Relaxed structures: Fm-3m KF(100) on Pm-3m SrZrO3(100)

5 cells of KF(100) on 4 of SrZrO3(100), with [031] along [010]; the film is strained by −0.8% and −0.8% in the plane and +0.5% along its normal. The learned potential PET-MAD placed the film on the substrate, for up to three pairs of terminations. DFT then relaxed up to 6 Å on each side of the interface, with the rest of the substrate held and the rest of the film rigid, and the same atoms of each slab alone.

The interface (35 F, 35 K, 60 O, 20 Sr and 20 Zr atoms), relaxed in r2SCAN+rVV10:
170
Lattice="8.2797 0 0 0 8.2797 0 0 0 50.4" pbc="T T F"
O 2.052 2.053 6.535
O 6.191 2.053 6.535
O 2.052 6.193 6.535
O 6.191 6.193 6.535
Sr 0.012 0.011 6.846
Sr 4.152 0.011 6.846
Sr 0.012 4.151 6.846
Sr 4.152 4.151 6.846
Zr 2.069 2.069 8.56
O 4.137 2.063 8.617
Zr 6.209 2.069 8.56
O 8.277 2.063 8.617
O 2.067 4.137 8.616
O 6.207 4.137 8.616
Zr 2.069 6.209 8.56
O 4.137 6.203 8.617
Zr 6.209 6.209 8.56
O 8.277 6.203 8.617
O 2.067 8.277 8.616
O 6.207 8.277 8.616
O 2.069 2.069 10.692
O 6.209 2.069 10.692
O 2.069 6.209 10.692
O 6.209 6.209 10.692
Sr 0 4.137 10.752
Sr 4.14 4.137 10.752
Sr 0 8.277 10.752
Sr 4.14 8.277 10.752
O 2.07 0 12.747
O 6.21 0 12.747
O 0 2.07 12.747
Zr 2.07 2.07 12.747
O 4.14 2.07 12.747
Zr 6.21 2.07 12.747
O 2.07 4.14 12.747
O 6.21 4.14 12.747
O 0 6.21 12.747
Zr 2.07 6.21 12.747
O 4.14 6.21 12.747
Zr 6.21 6.21 12.747
Sr 0 0 14.817
Sr 4.14 0 14.817
O 2.07 2.07 14.817
O 6.21 2.07 14.817
Sr 0 4.14 14.817
Sr 4.14 4.14 14.817
O 2.07 6.21 14.817
O 6.21 6.21 14.817
O 2.07 0 16.887
O 6.21 0 16.887
O 0 2.07 16.887
Zr 2.07 2.07 16.887
O 4.14 2.07 16.887
Zr 6.21 2.07 16.887
O 2.07 4.14 16.887
O 6.21 4.14 16.887
O 0 6.21 16.887
Zr 2.07 6.21 16.887
O 4.14 6.21 16.887
Zr 6.21 6.21 16.887
Sr 0 0 18.957
Sr 4.14 0 18.957
O 2.07 2.07 18.957
O 6.21 2.07 18.957
Sr 0 4.14 18.957
Sr 4.14 4.14 18.957
O 2.07 6.21 18.957
O 6.21 6.21 18.957
O 4.133 2.52 20.907
O 1.604 4.15 20.945
O 4.145 5.76 20.901
Zr 2.081 2.09 21.011
Zr 6.194 2.078 21.009
O 6.672 4.13 20.955
Zr 2.087 6.198 21.011
Zr 6.2 6.192 21.009
O 2.481 0.009 21.102
O 8.275 1.654 21.102
O 0.005 6.624 21.106
O 5.796 8.271 21.086
Sr 0.001 0 23.131
O 5.961 2.239 23.072
O 2.229 2.351 23.078
Sr 0 4.138 23.092
Sr 4.148 4.138 23.064
O 2.327 6.018 23.077
O 6.03 5.959 23.071
Sr 4.145 8.271 23.235
O 1.954 0.031 24.803
O 8.247 2.106 24.824
O 0.035 6.174 24.801
O 6.329 8.249 24.803
Zr 6.166 2.04 25.055
Zr 2.033 2.122 25.058
Zr 2.111 6.235 25.06
Zr 6.246 6.161 25.054
O 4.101 1.897 25.262
O 6.183 4.104 25.29
O 2.104 4.176 25.34
O 4.179 6.385 25.268
K 0.015 0.001 26.844
F 6.37 1.605 27.277
F 1.616 1.935 27.298
F 6.694 6.355 27.269
F 1.939 6.666 27.288
K 6.818 3.943 27.809
K 3.987 1.67 27.853
K 1.856 4.315 27.908
K 4.36 6.619 27.86
F 4.326 4.133 28.31
K 5.958 0.915 30.488
F 3.433 1.601 30.533
K 0.95 2.417 30.52
F 6.81 3.393 30.54
F 1.66 4.941 30.535
K 7.47 5.915 30.486
F 4.979 6.751 30.534
K 2.46 7.434 30.519
F 0.067 0.026 30.635
K 4.247 4.167 30.699
K 0.075 0.029 33.201
F 5.871 0.857 33.201
K 3.387 1.685 33.201
F 0.903 2.513 33.201
K 6.699 3.341 33.201
F 4.215 4.169 33.201
K 1.731 4.997 33.201
F 7.527 5.825 33.201
K 5.043 6.653 33.201
F 2.559 7.481 33.201
F 0.075 0.029 35.853
K 5.871 0.857 35.853
F 3.387 1.685 35.853
K 0.903 2.513 35.853
F 6.699 3.341 35.853
K 4.215 4.169 35.853
F 1.731 4.997 35.853
K 7.527 5.825 35.853
F 5.043 6.653 35.853
K 2.559 7.481 35.853
K 0.075 0.029 38.505
F 5.871 0.857 38.505
K 3.387 1.685 38.505
F 0.903 2.513 38.505
K 6.699 3.341 38.505
F 4.215 4.169 38.505
K 1.731 4.997 38.505
F 7.527 5.825 38.505
K 5.043 6.653 38.505
F 2.559 7.481 38.505
F 0.078 0.035 41.17
K 5.88 0.865 41.158
F 3.39 1.691 41.17
K 0.912 2.521 41.158
F 6.701 3.346 41.17
K 4.224 4.177 41.158
F 1.734 5.002 41.17
K 7.536 5.833 41.158
F 5.045 6.658 41.17
K 2.568 7.489 41.158
K 0.075 0.03 43.813
F 5.869 0.857 43.791
K 3.387 1.686 43.813
F 0.902 2.513 43.791
K 6.699 3.342 43.813
F 4.213 4.169 43.791
K 1.731 4.998 43.813
F 7.525 5.825 43.791
K 5.043 6.654 43.813
F 2.557 7.481 43.791

The strained slab of Fm-3m KF(100) alone (35 F and 35 K atoms), relaxed in r2SCAN+rVV10:
70
Lattice="8.2797 0 0 0 8.2797 0 0 0 30.24" pbc="T T F"
K 0.069 0.035 7.163
F 5.862 0.861 7.183
K 3.38 1.688 7.16
F 0.894 2.521 7.184
K 6.692 3.346 7.161
F 4.205 4.171 7.18
K 1.727 5.003 7.155
F 7.518 5.829 7.185
K 5.037 6.658 7.159
F 2.553 7.484 7.182
F 0.073 0.028 9.81
K 5.876 0.856 9.824
F 3.386 1.684 9.812
K 0.904 2.515 9.824
F 6.697 3.34 9.812
K 4.216 4.167 9.822
F 1.73 4.996 9.813
K 7.528 5.823 9.823
F 5.039 6.651 9.811
K 2.56 7.481 9.823
K 0.077 0.027 12.473
F 5.873 0.855 12.473
K 3.389 1.683 12.473
F 0.905 2.511 12.473
K 6.701 3.339 12.473
F 4.217 4.167 12.473
K 1.733 4.995 12.473
F 7.529 5.823 12.473
K 5.045 6.651 12.473
F 2.561 7.479 12.473
F 0.077 0.027 15.125
K 5.873 0.855 15.125
F 3.389 1.683 15.125
K 0.905 2.511 15.125
F 6.701 3.339 15.125
K 4.217 4.167 15.125
F 1.733 4.995 15.125
K 7.529 5.823 15.125
F 5.045 6.651 15.125
K 2.561 7.479 15.125
K 0.077 0.027 17.777
F 5.873 0.855 17.777
K 3.389 1.683 17.777
F 0.905 2.511 17.777
K 6.701 3.339 17.777
F 4.217 4.167 17.777
K 1.733 4.995 17.777
F 7.529 5.823 17.777
K 5.045 6.651 17.777
F 2.561 7.479 17.777
F 0.079 0.032 20.441
K 5.882 0.863 20.43
F 3.391 1.688 20.441
K 0.914 2.519 20.43
F 6.703 3.344 20.441
K 4.226 4.175 20.43
F 1.735 5 20.441
K 7.538 5.83 20.43
F 5.047 6.656 20.441
K 2.57 7.486 20.43
K 0.077 0.027 23.085
F 5.871 0.855 23.063
K 3.389 1.683 23.085
F 0.903 2.511 23.063
K 6.7 3.339 23.085
F 4.215 4.167 23.063
K 1.733 4.995 23.085
F 7.527 5.823 23.063
K 5.045 6.651 23.085
F 2.559 7.479 23.063

The interface (35 F, 35 K, 60 O, 20 Sr and 20 Zr atoms), relaxed in r2SCAN+rVV10:
170
Lattice="8.2797 0 0 0 8.2797 0 0 0 50.4" pbc="T T F"
O 0.002 2.064 6.738
Zr 2.068 2.065 6.725
O 4.141 2.064 6.738
Zr 6.207 2.065 6.725
O 2.075 4.136 6.737
O 6.215 4.136 6.737
O 0.002 6.204 6.738
Zr 2.068 6.205 6.725
O 4.141 6.204 6.738
Zr 6.207 6.205 6.725
O 2.075 8.276 6.737
O 6.215 8.276 6.737
Sr 4.132 4.134 8.558
Sr 8.272 4.134 8.558
Sr 4.132 8.274 8.558
Sr 8.272 8.274 8.558
O 2.075 2.068 8.678
O 6.215 2.068 8.678
O 2.075 6.208 8.678
O 6.215 6.208 8.678
O 0.004 2.07 10.765
Zr 2.071 2.069 10.77
O 4.144 2.07 10.765
Zr 6.21 2.069 10.77
O 2.084 4.139 10.767
O 6.224 4.139 10.767
O 0.004 6.21 10.765
Zr 2.071 6.209 10.77
O 4.144 6.21 10.765
Zr 6.21 6.209 10.77
O 2.084 8.279 10.767
O 6.224 8.279 10.767
Sr 0 0 12.816
Sr 4.14 0 12.816
O 2.07 2.07 12.816
O 6.21 2.07 12.816
Sr 0 4.14 12.816
Sr 4.14 4.14 12.816
O 2.07 6.21 12.816
O 6.21 6.21 12.816
O 2.07 0 14.886
O 6.21 0 14.886
O 0 2.07 14.886
Zr 2.07 2.07 14.886
O 4.14 2.07 14.886
Zr 6.21 2.07 14.886
O 2.07 4.14 14.886
O 6.21 4.14 14.886
O 0 6.21 14.886
Zr 2.07 6.21 14.886
O 4.14 6.21 14.886
Zr 6.21 6.21 14.886
Sr 0 0 16.956
Sr 4.14 0 16.956
O 2.07 2.07 16.956
O 6.21 2.07 16.956
Sr 0 4.14 16.956
Sr 4.14 4.14 16.956
O 2.07 6.21 16.956
O 6.21 6.21 16.956
O 2.07 0 19.025
O 6.21 0 19.025
O 0 2.07 19.025
Zr 2.07 2.07 19.025
O 4.14 2.07 19.025
Zr 6.21 2.07 19.025
O 2.07 4.14 19.025
O 6.21 4.14 19.025
O 0 6.21 19.025
Zr 2.07 6.21 19.025
O 4.14 6.21 19.025
Zr 6.21 6.21 19.025
Sr 8.223 0.07 21.027
Sr 8.173 4.18 21.044
Sr 4.206 4.274 21.044
Sr 4.069 8.201 21.016
O 1.919 1.778 21.077
O 6.404 2.249 21.091
O 6.116 6.128 21.112
O 2.281 6.231 21.106
O 5.753 0.074 22.907
O 4.115 2.495 22.917
O 1.666 4.064 22.957
O 0.038 6.658 22.959
Zr 2.1 1.998 23.094
Zr 6.201 2.1 23.157
Zr 2.091 6.114 23.188
O 6.673 4.205 23.27
O 4.17 5.788 23.343
Zr 6.264 6.273 23.255
O 2.462 8.206 23.339
O 8.265 1.68 23.359
Sr 4.353 0.194 24.999
Sr 0.146 3.762 24.991
Sr 3.924 3.953 25.031
Sr 0.346 8.061 25.023
O 2.213 2.154 25.154
O 5.821 2.171 25.178
O 1.78 5.841 25.218
O 6.405 6.861 25.195
F 8.129 2.907 27.425
F 4.364 0.573 27.585
F 3.262 4.035 27.592
F 0.971 7.787 27.584
K 2.098 1.792 27.714
K 5.634 3.037 27.747
K 3.578 6.459 27.678
K 6.713 8.007 27.68
K 0.463 5.312 27.765
F 6.12 5.564 28.032
F 6.992 0.025 30.333
K 7.907 2.52 30.32
K 2.968 4.112 30.336
K 4.505 0.778 30.366
F 2.068 1.679 30.419
F 5.415 3.206 30.424
F 0.478 5.008 30.37
F 3.644 6.612 30.354
K 1.193 7.524 30.366
K 6.176 5.747 30.468
F 4.548 0.822 33.032
K 2.064 1.65 33.032
F 7.86 2.478 33.032
K 5.376 3.306 33.032
F 2.892 4.134 33.032
K 0.408 4.962 33.032
F 6.204 5.79 33.032
K 3.72 6.618 33.032
F 1.236 7.446 33.032
K 7.032 8.274 33.032
K 4.548 0.822 35.684
F 2.064 1.65 35.684
K 7.86 2.478 35.684
F 5.376 3.306 35.684
K 2.892 4.134 35.684
F 0.408 4.962 35.684
K 6.204 5.79 35.684
F 3.72 6.618 35.684
K 1.236 7.446 35.684
F 7.032 8.274 35.684
F 4.548 0.822 38.336
K 2.064 1.65 38.336
F 7.86 2.478 38.336
K 5.376 3.306 38.336
F 2.892 4.134 38.336
K 0.408 4.962 38.336
F 6.204 5.79 38.336
K 3.72 6.618 38.336
F 1.236 7.446 38.336
K 7.032 8.274 38.336
F 7.034 0 41
K 4.557 0.83 40.989
F 2.066 1.656 41
K 7.869 2.486 40.989
F 5.378 3.312 41
K 2.901 4.142 40.989
F 0.41 4.968 41
K 6.213 5.798 40.989
F 3.722 6.623 41
K 1.245 7.454 40.989
F 4.546 0.822 43.622
K 2.064 1.651 43.644
F 7.858 2.478 43.622
K 5.376 3.307 43.644
F 2.89 4.134 43.622
K 0.408 4.963 43.644
F 6.202 5.79 43.622
K 3.72 6.619 43.644
F 1.234 7.446 43.622
K 7.032 8.275 43.644
